Relaxed structures: P-3m1 Pr2O2S(01-11) on I-42d CuGaS2(101)

3 cells of Pr2O2S(01-11) on 3 of CuGaS2(101), with [10-1-1] along [1-3-1]; the film is strained by +3.5% and −2.2% in the plane and +0.0% along its normal. The learned potential PET-MAD placed the film on the substrate, for up to three pairs of terminations. DFT then relaxed up to 6 Å on each side of the interface, with the rest of the substrate held and the rest of the film rigid, and the same atoms of each slab alone.

The interface (30 Cu, 30 Ga, 36 O, 36 Pr and 78 S atoms), relaxed in r2SCAN+rVV10:
210
Lattice="7.9583 5.8653 0 -7.9583 5.8653 0 0 0 56" pbc="T T F"
S -6.631 5.031 7.328
S -1.326 5.031 7.328
S 3.98 5.031 7.328
S 1.266 2.735 8.315
S -1.387 8.601 8.315
S 3.919 8.601 8.315
Ga -5.686 6.636 8.453
Ga -0.381 6.636 8.453
Ga 4.925 6.636 8.453
Ga -2.661 4.394 9.007
Ga 2.645 4.394 9.007
Ga -0.008 10.259 9.007
S -3.904 6.236 9.736
S 1.401 6.236 9.736
S 6.707 6.236 9.736
Cu 0.099 2.175 10.196
Cu -2.554 8.04 10.196
Cu 2.752 8.04 10.196
S -1.339 3.873 10.838
S 3.967 3.873 10.838
S 1.314 9.738 10.838
Cu -5.339 5.646 11.418
Cu -0.033 5.646 11.418
Cu 5.272 5.646 11.418
S 1.327 1.569 12.03
S -1.326 7.435 12.03
S 3.98 7.435 12.03
Ga -2.653 3.332 12.62
Ga 2.653 3.332 12.62
Ga 0 9.197 12.62
S -3.982 5.098 13.211
S 1.324 5.098 13.211
S 6.629 5.098 13.211
Ga 0 0.999 13.803
Ga -2.653 6.865 13.803
Ga 2.653 6.865 13.803
S -1.326 2.767 14.396
S -3.979 8.632 14.396
S 1.326 8.632 14.396
Cu -5.306 4.532 14.986
Cu 0 4.532 14.986
Cu 5.306 4.532 14.986
S -6.629 6.298 15.577
S -1.324 6.298 15.577
S 3.982 6.298 15.577
Cu -2.653 2.199 16.169
Cu 2.653 2.199 16.169
Cu 0 8.065 16.169
S -3.979 3.964 16.758
S 1.326 3.964 16.758
S -1.326 9.83 16.758
Ga -2.653 5.732 17.352
Ga 2.653 5.732 17.352
Ga 0 11.597 17.352
S -1.329 1.633 17.943
S -3.982 7.498 17.943
S 1.324 7.498 17.943
Ga 0 3.399 18.534
Ga -2.653 9.264 18.534
Ga 2.653 9.264 18.534
S -6.632 5.166 19.128
S -1.326 5.166 19.128
S 3.979 5.166 19.128
Cu -5.306 6.931 19.717
Cu 0 6.932 19.717
Cu 5.306 6.931 19.717
S 1.329 2.832 20.309
S -1.324 8.698 20.309
S 3.982 8.698 20.309
Cu -2.653 4.599 20.9
Cu 2.653 4.599 20.9
Cu 0 10.464 20.9
S -3.979 6.364 21.49
S 1.326 6.364 21.49
S 6.632 6.364 21.49
Ga 0 2.266 22.083
Ga -2.653 8.131 22.083
Ga 2.653 8.131 22.083
S -1.329 4.032 22.675
S 3.977 4.032 22.675
S 1.324 9.898 22.675
Ga -5.306 5.798 23.266
Ga 0 5.798 23.266
Ga 5.306 5.799 23.266
S 1.326 1.701 23.86
S -1.326 7.566 23.86
S 3.979 7.566 23.86
Cu -2.653 3.466 24.449
Cu 2.653 3.466 24.449
Cu 0 9.331 24.449
S 1.354 5.265 24.998
S -4.015 5.199 25.078
S 6.637 5.23 25.055
Cu 0.019 1.111 25.646
Cu -2.645 6.945 25.625
Cu 2.654 7.031 25.668
S -3.918 8.767 26.133
S -1.29 2.915 26.173
S 1.261 8.753 26.271
Ga -0.01 4.705 26.731
Ga -5.35 4.636 26.883
Ga 5.343 4.635 26.86
S -1.35 6.424 27.433
S 4.079 6.479 27.369
S -6.678 6.411 27.456
Ga 2.709 2.315 27.876
Ga -2.511 2.359 28.01
Ga -0.072 8.234 28.077
S 1.464 4.21 28.37
S -4.025 3.969 28.676
S -1.343 10.046 28.738
Cu -3.011 5.952 28.815
Cu 2.394 6.232 28.752
Cu 0.338 0.262 29.476
S -4.181 7.603 29.707
S -1.374 1.819 29.84
Cu 0.209 3.274 29.869
S 1.06 7.608 29.94
Cu 3.283 8.176 30.154
Cu -2.912 9.42 30.21
O -7.191 5.788 31.364
O 0.815 3.817 31.624
Pr 1.918 1.831 32.183
S 4.111 7.775 32.213
S 4.3 3.922 32.284
Pr 1.835 5.809 32.326
Pr 1.828 9.756 32.329
S -3.67 5.759 32.421
Pr 6.513 5.871 32.414
Pr -1.454 3.761 32.545
Pr -1.343 7.742 32.781
O 0.953 7.771 33.114
O -0.316 1.836 33.299
O -0.422 5.619 33.324
O -0.417 9.928 33.292
O 2.378 1.896 34.49
O 2.399 5.705 34.573
O 2.381 9.808 34.59
Pr 3.411 7.761 35.25
Pr 3.507 3.825 35.304
Pr -4.443 5.826 35.286
S -2.16 3.808 35.429
S 5.77 5.828 35.401
S -2.105 7.769 35.468
Pr 0.165 1.879 35.618
Pr 0.198 5.789 35.611
Pr 0.189 9.728 35.598
O 1.302 3.823 36.378
O -6.669 5.821 36.38
O 1.301 7.754 36.381
O 3.964 3.846 37.614
O -3.994 5.801 37.614
O 3.964 7.756 37.614
Pr -2.857 3.866 38.373
Pr 5.102 5.822 38.373
Pr -2.857 7.777 38.373
S -0.538 1.891 38.535
S -0.538 5.801 38.535
S -0.538 9.711 38.535
Pr 1.784 3.833 38.699
Pr -6.175 5.788 38.699
Pr 1.784 7.743 38.699
O -5.039 3.854 39.461
O 2.919 5.809 39.461
O -5.039 7.764 39.461
O -2.381 3.846 40.705
O 5.577 5.801 40.705
O -2.381 7.756 40.705
Pr -1.243 1.911 41.464
Pr -1.243 5.822 41.464
Pr -1.243 9.732 41.464
S 1.076 3.846 41.625
S -6.883 5.801 41.625
S 1.076 7.756 41.625
Pr -4.561 3.833 41.789
Pr 3.397 5.788 41.789
Pr -4.561 7.743 41.789
O 4.533 3.854 42.551
O -3.425 5.809 42.551
O 4.533 7.764 42.551
O -0.768 1.891 43.795
O -0.768 5.801 43.795
O -0.768 9.711 43.795
Pr 0.365 3.849 44.541
Pr -7.593 5.804 44.541
Pr 0.365 7.759 44.541
S 2.692 5.8 44.745
S -5.267 7.755 44.745
S 2.692 9.71 44.745
Pr 5.009 3.845 44.939
Pr -2.949 5.8 44.939
Pr 5.009 7.755 44.939
O -1.801 3.847 45.691
O 6.158 5.802 45.691
O -1.801 7.757 45.691
O 0.881 3.848 46.84
O -7.078 5.803 46.84
O 0.881 7.758 46.84
Pr 1.949 1.895 47.624
Pr 1.949 5.805 47.624
Pr 1.949 9.716 47.624
S 4.244 3.846 47.949
S -3.714 5.801 47.949
S 4.244 7.756 47.949
Pr -1.294 3.847 48.028
Pr 6.664 5.802 48.028
Pr -1.294 7.757 48.028
O -0.174 1.894 48.605
O -0.174 5.804 48.605
O -0.174 9.714 48.605

The strained slab of P-3m1 Pr2O2S(01-11) alone (36 O, 36 Pr and 18 S atoms), relaxed in r2SCAN+rVV10:
90
Lattice="7.9583 5.8653 0 -7.9583 5.8653 0 0 0 30.24" pbc="T T F"
O 0.61 3.875 6.645
O -7.348 5.83 6.645
O 0.61 7.785 6.645
Pr 1.711 1.92 7.249
Pr 1.711 5.83 7.249
Pr 1.711 9.74 7.249
S 4.161 3.875 7.31
S -3.798 5.83 7.31
S 4.161 7.785 7.31
Pr -1.517 3.875 7.653
Pr 6.441 5.83 7.653
Pr -1.517 7.785 7.653
O -0.439 1.92 8.416
O -0.439 5.83 8.416
O -0.439 9.74 8.416
O 2.268 1.919 9.546
O 2.268 5.829 9.546
O 2.268 9.74 9.546
Pr 3.408 3.875 10.28
Pr -4.551 5.83 10.28
Pr 3.408 7.785 10.28
S -2.225 3.875 10.494
S 5.733 5.83 10.494
S -2.225 7.785 10.494
Pr 0.102 1.918 10.692
Pr 0.102 5.828 10.692
Pr 0.102 9.738 10.692
O 1.233 3.872 11.413
O -6.725 5.827 11.413
O 1.233 7.782 11.413
O 3.884 3.875 12.654
O -4.074 5.83 12.654
O 3.884 7.785 12.654
Pr -2.936 3.896 13.413
Pr 5.022 5.851 13.413
Pr -2.936 7.806 13.413
S -0.617 1.92 13.575
S -0.617 5.83 13.575
S -0.617 9.74 13.575
Pr 1.704 3.862 13.739
Pr -6.255 5.817 13.739
Pr 1.704 7.772 13.739
O -5.119 3.883 14.501
O 2.84 5.838 14.501
O -5.119 7.793 14.501
O -2.461 3.875 15.744
O 5.497 5.83 15.744
O -2.461 7.785 15.744
Pr -1.323 1.94 16.503
Pr -1.323 5.851 16.503
Pr -1.323 9.761 16.503
S 0.996 3.875 16.665
S -6.962 5.83 16.665
S 0.996 7.785 16.665
Pr -4.641 3.862 16.829
Pr 3.317 5.817 16.829
Pr -4.641 7.772 16.829
O 4.453 3.883 17.591
O -3.505 5.838 17.591
O 4.453 7.793 17.591
O -0.848 1.92 18.835
O -0.848 5.83 18.835
O -0.848 9.74 18.835
Pr 0.285 3.878 19.581
Pr -7.673 5.833 19.581
Pr 0.285 7.788 19.581
S 2.612 5.829 19.784
S -5.347 7.784 19.784
S 2.612 9.739 19.784
Pr 4.929 3.874 19.979
Pr -3.029 5.829 19.979
Pr 4.929 7.784 19.979
O -1.881 3.876 20.731
O 6.078 5.831 20.731
O -1.88 7.786 20.731
O 0.801 3.877 21.88
O -7.157 5.832 21.88
O 0.801 7.787 21.88
Pr 1.869 1.924 22.664
Pr 1.869 5.834 22.664
Pr 1.869 9.745 22.664
S 4.164 3.875 22.989
S -3.794 5.83 22.989
S 4.164 7.785 22.989
Pr -1.374 3.876 23.067
Pr 6.585 5.831 23.067
Pr -1.374 7.786 23.067
O -0.254 1.923 23.644
O -0.254 5.833 23.644
O -0.254 9.743 23.644

The interface (30 Cu, 30 Ga, 36 O, 36 Pr and 78 S atoms), relaxed in r2SCAN+rVV10:
210
Lattice="7.9583 5.8653 0 -7.9583 5.8653 0 0 0 56" pbc="T T F"
S -1.647 1.563 7.181
S -4.299 7.428 7.181
S 1.006 7.428 7.181
Cu -0.073 0.267 7.736
Cu -2.726 6.132 7.736
Cu 2.58 6.132 7.736
Cu -0.305 2.854 8.388
Cu -2.958 8.719 8.388
Cu 2.348 8.719 8.388
S -6.537 4.95 8.688
S -1.231 4.95 8.688
S 4.074 4.95 8.688
Ga -5.22 6.821 9.139
Ga 0.085 6.821 9.139
Ga 5.391 6.821 9.139
S 1.361 2.685 9.844
S -1.292 8.55 9.844
S 4.013 8.55 9.844
Ga -2.66 4.486 10.434
Ga 2.645 4.486 10.434
Ga -0.008 10.351 10.434
S -3.987 6.245 11.018
S 1.318 6.245 11.018
S 6.624 6.245 11.018
Cu 0.001 2.138 11.595
Cu -2.652 8.004 11.595
Cu 2.654 8.004 11.595
S -1.324 3.899 12.195
S 3.982 3.899 12.195
S 1.329 9.764 12.195
Cu -5.306 5.665 12.786
Cu 0 5.665 12.786
Cu 5.306 5.665 12.786
S 1.326 1.565 13.376
S -1.326 7.43 13.376
S 3.979 7.43 13.376
Ga -2.653 3.332 13.969
Ga 2.653 3.332 13.969
Ga 0 9.197 13.969
S -3.982 5.098 14.561
S 1.324 5.098 14.561
S 6.629 5.098 14.561
Ga 0 0.999 15.152
Ga -2.653 6.865 15.152
Ga 2.653 6.865 15.152
S -1.326 2.767 15.746
S -3.979 8.632 15.746
S 1.326 8.632 15.746
Cu -5.306 4.532 16.335
Cu 0 4.532 16.335
Cu 5.306 4.532 16.335
S -6.629 6.298 16.927
S -1.324 6.298 16.927
S 3.982 6.298 16.927
Cu -2.653 2.199 17.518
Cu 2.653 2.199 17.518
Cu 0 8.065 17.518
S -3.979 3.964 18.108
S 1.326 3.964 18.108
S -1.326 9.83 18.108
Ga -2.653 5.732 18.701
Ga 2.653 5.732 18.701
Ga 0 11.597 18.701
S -1.329 1.633 19.293
S -3.982 7.498 19.293
S 1.324 7.498 19.293
Ga 0 3.399 19.884
Ga -2.653 9.264 19.884
Ga 2.653 9.264 19.884
S -6.632 5.166 20.478
S -1.326 5.166 20.478
S 3.979 5.166 20.478
Cu -5.306 6.931 21.067
Cu 0 6.932 21.067
Cu 5.306 6.931 21.067
S 1.329 2.832 21.659
S -1.324 8.698 21.659
S 3.982 8.698 21.659
Cu -2.653 4.599 22.25
Cu 2.653 4.599 22.25
Cu 0 10.464 22.25
S -3.979 6.364 22.839
S 1.326 6.364 22.839
S 6.632 6.364 22.839
Ga 0 2.266 23.433
Ga -2.653 8.131 23.433
Ga 2.653 8.131 23.433
S -1.329 4.032 24.024
S 3.977 4.032 24.024
S 1.324 9.898 24.024
Ga -5.286 5.789 24.615
Ga 0.007 5.795 24.633
Ga 5.319 5.787 24.601
S 1.362 1.684 25.196
S -1.353 7.543 25.232
S 3.983 7.552 25.198
Cu -2.651 3.457 25.83
Cu 2.664 3.46 25.836
Cu 0.005 9.296 25.81
S 6.658 5.231 26.349
S -3.997 5.225 26.402
S 1.321 5.232 26.413
Cu 2.689 6.96 27.004
Cu 0.214 0.957 27.052
Cu -2.662 6.998 27.065
S -1.079 2.824 27.36
S 1.372 8.744 27.553
S -4.022 8.753 27.651
Ga 5.288 4.695 28.098
Ga -5.332 4.729 28.243
Ga -0.017 4.695 28.217
Ga -2.929 2.412 28.457
S 3.963 6.382 28.807
Ga -0.454 8.323 28.782
S -1.431 6.352 28.895
S -6.61 6.422 28.98
Ga 2.617 2.42 29.52
S -3.762 4 29.679
S -1.34 10.026 29.826
S 1.165 4.11 30.009
O -4.74 8.136 31.243
O 3.01 6.236 31.939
O -5.088 4.342 32.08
Pr 4.143 4.317 32.338
Pr -3.853 6.208 32.401
Pr 4.006 8.226 32.442
S 6.418 6.285 32.512
S -1.561 4.298 32.568
S -1.424 8.127 32.579
Pr 0.656 2.366 32.691
Pr 0.834 6.184 32.772
Pr 0.741 10.187 32.848
O 1.941 4.13 33.447
O -6.08 6.447 33.473
O 1.813 8.169 33.565
O 4.594 4.271 34.648
O -3.397 6.265 34.695
O 4.553 8.197 34.736
Pr -2.269 4.289 35.446
Pr 5.691 6.248 35.437
Pr -2.229 8.191 35.43
S 0.048 2.343 35.597
S 0.102 6.202 35.621
S 0.092 10.182 35.636
Pr 2.412 4.262 35.782
Pr -5.563 6.28 35.793
Pr 2.39 8.192 35.832
O -4.449 4.313 36.548
O 3.524 6.214 36.543
O -4.422 8.209 36.548
O -1.768 4.287 37.79
O 6.191 6.242 37.79
O -1.768 8.198 37.79
Pr -0.63 2.312 38.549
Pr -0.63 6.222 38.549
Pr -0.63 10.132 38.549
S 1.689 4.287 38.71
S -6.269 6.242 38.71
S 1.689 8.198 38.71
Pr -3.948 4.3 38.874
Pr 4.01 6.256 38.874
Pr -3.948 8.211 38.874
O -2.812 2.325 39.636
O 5.146 4.28 39.636
O -2.812 6.235 39.636
O -0.154 2.332 40.88
O -0.154 6.242 40.88
O -0.154 10.153 40.88
Pr 0.983 4.267 41.639
Pr -6.975 6.222 41.639
Pr 0.984 8.177 41.639
S -4.656 4.287 41.8
S 3.303 6.242 41.8
S -4.656 8.198 41.8
Pr -2.335 2.345 41.965
Pr 5.624 4.3 41.965
Pr -2.335 6.256 41.965
O -1.199 4.28 42.727
O 6.76 6.235 42.727
O -1.199 8.19 42.727
O 1.459 4.287 43.97
O -6.499 6.242 43.97
O 1.459 8.198 43.97
Pr 2.592 2.329 44.717
Pr -5.367 4.285 44.717
Pr 2.592 6.24 44.717
S -3.04 2.333 44.92
S 4.918 4.288 44.92
S -3.04 6.243 44.92
Pr -0.722 4.289 45.114
Pr 7.236 6.244 45.114
Pr -0.722 8.199 45.114
O 0.426 2.331 45.867
O 0.426 6.242 45.867
O 0.426 10.152 45.867
O 3.107 2.33 47.016
O -4.851 4.285 47.016
O 3.107 6.24 47.016
Pr 4.176 4.283 47.799
Pr -3.782 6.238 47.799
Pr 4.176 8.194 47.799
S -1.487 4.287 48.124
S 6.471 6.243 48.124
S -1.487 8.198 48.124
Pr 0.933 2.331 48.203
Pr 0.933 6.241 48.203
Pr 0.933 10.152 48.203
O 2.053 4.285 48.78
O -5.906 6.24 48.78
O 2.053 8.195 48.78
